Relaxed surfaces of NbClI (F-43m)

Miller indices refer to the conventional cell with roughly a = 10.4 Å. A slab's termination, or an adsorbate's site, needn't be the most stable one. Unless it was free, the lattice is the bulk crystal's, which may come from another functional.

A (100) slab (8 Cl, 8 I and 8 Nb atoms), relaxed in r2SCAN+rVV10:
24
Lattice="7.3447 0 0 0 7.3447 0 0 0 22.7732" pbc="T T F"
I 3.672 1.785 7.154
I 3.672 5.559 7.154
Cl 0 1.954 7.274
Cl 0 5.39 7.274
Nb 1.416 0 7.805
Nb 5.929 0 7.805
Nb 0 1.425 9.768
Nb 0 5.92 9.768
I 1.882 3.672 10.024
I 5.463 3.672 10.024
Cl 2.002 0 10.176
Cl 5.343 0 10.176
Cl 3.672 1.67 12.597
Cl 3.672 5.674 12.597
I 0 1.79 12.749
I 0 5.554 12.749
Nb 2.248 3.672 13.005
Nb 5.097 3.672 13.005
Nb 3.672 2.256 14.968
Nb 3.672 5.088 14.968
Cl 1.718 3.672 15.499
Cl 5.627 3.672 15.499
I 1.887 0 15.619
I 5.458 0 15.619

A (210) slab (20 Cl, 20 I and 20 Nb atoms), relaxed in r2SCAN+rVV10:
60
Lattice="10.3869 0 0 -5.1935 11.6129 0 0 0 27.8266" pbc="T T F"
Cl -1.432 8.735 7.166
Nb 0.828 8.835 8.084
I -3.938 11.195 8.248
I -0.928 5.216 8.395
Cl 1.281 11.215 8.416
Nb -1.119 10.582 8.838
I 3.842 1.789 9.519
Cl 8.989 1.713 9.567
I 6.483 7.594 9.729
Nb -1.07 7.875 9.685
Cl 1.484 7.387 9.88
Nb 0.985 1.851 10.192
Nb 0.965 9.768 10.604
I 3.888 9.865 10.822
I 6.547 4.091 10.909
Cl 1.488 4.152 10.897
Nb -0.965 3.679 11.042
Cl -1.454 9.89 11.126
Nb 9.364 0.989 11.942
Cl 3.805 6.314 12.02
Cl 1.393 0.391 12.129
I 6.426 0.628 12.111
I -1.234 6.393 12.149
Nb 6.222 6.515 12.545
Nb 1.001 2.735 12.879
I 3.92 2.868 13.339
I 1.293 8.721 13.327
Cl -3.766 8.851 13.289
Cl 8.977 2.957 13.392
Nb 4.225 8.302 13.451
Nb 4.225 5.633 14.376
Cl -1.41 10.978 14.435
Cl 6.621 5.084 14.538
I 1.293 5.215 14.5
I 3.92 11.067 14.487
Nb 1.001 11.2 14.948
Nb 6.222 7.42 15.281
I 1.232 1.695 15.715
Cl 6.587 1.932 15.698
I -1.234 7.542 15.678
Cl 3.805 7.622 15.807
Nb 4.171 1.334 15.885
Cl -1.454 4.045 16.701
Nb -0.965 10.257 16.784
I -3.84 9.845 16.917
Cl 1.488 9.783 16.929
I 3.888 4.07 17.005
Nb 0.965 4.167 17.223
Nb 6.178 0.472 17.635
Cl 1.484 6.548 17.947
Nb -1.07 6.061 18.142
I 6.483 6.342 18.098
I 9.036 0.534 18.308
Cl 3.796 0.61 18.259
Nb -1.119 3.353 18.988
Cl 1.281 2.721 19.411
I -0.928 8.72 19.432
I 6.449 2.74 19.579
Nb 0.828 5.101 19.743
Cl -1.432 5.201 20.66

A (100) slab (12 Cl, 12 I and 12 Nb atoms), relaxed in r2SCAN+rVV10 with the first 12 atoms held:
36
Lattice="7.3447 0 0 0 7.3447 0 0 0 27.9667" pbc="T T F"
Cl 3.672 1.693 12.583
Cl 3.672 5.652 12.583
I 0 1.82 12.696
I 0 5.524 12.696
Nb 2.268 3.672 12.99
Nb 5.076 3.672 12.99
Nb 3.672 2.268 14.976
Nb 3.672 5.076 14.976
I 1.82 0 15.27
I 5.524 0 15.27
Cl 1.693 3.672 15.383
Cl 5.652 3.672 15.383
I 3.672 1.785 7.115
I 3.672 5.56 7.115
Cl 0 1.953 7.232
Cl 0 5.391 7.232
Nb 1.417 0 7.766
Nb 5.928 0 7.766
Nb 0 1.426 9.725
Nb 0 5.918 9.725
I 1.883 3.672 9.983
I 5.462 3.672 9.983
Cl 2.002 0 10.139
Cl 5.343 0 10.139
Cl 0 2.002 17.827
Cl 0 5.343 17.827
I 3.672 1.883 17.984
I 3.672 5.462 17.984
Nb 1.426 0 18.242
Nb 5.918 0 18.242
Nb 0 1.417 20.201
Nb 0 5.928 20.201
Cl 1.953 0 20.735
Cl 5.391 0 20.735
I 1.785 3.672 20.852
I 5.56 3.672 20.852
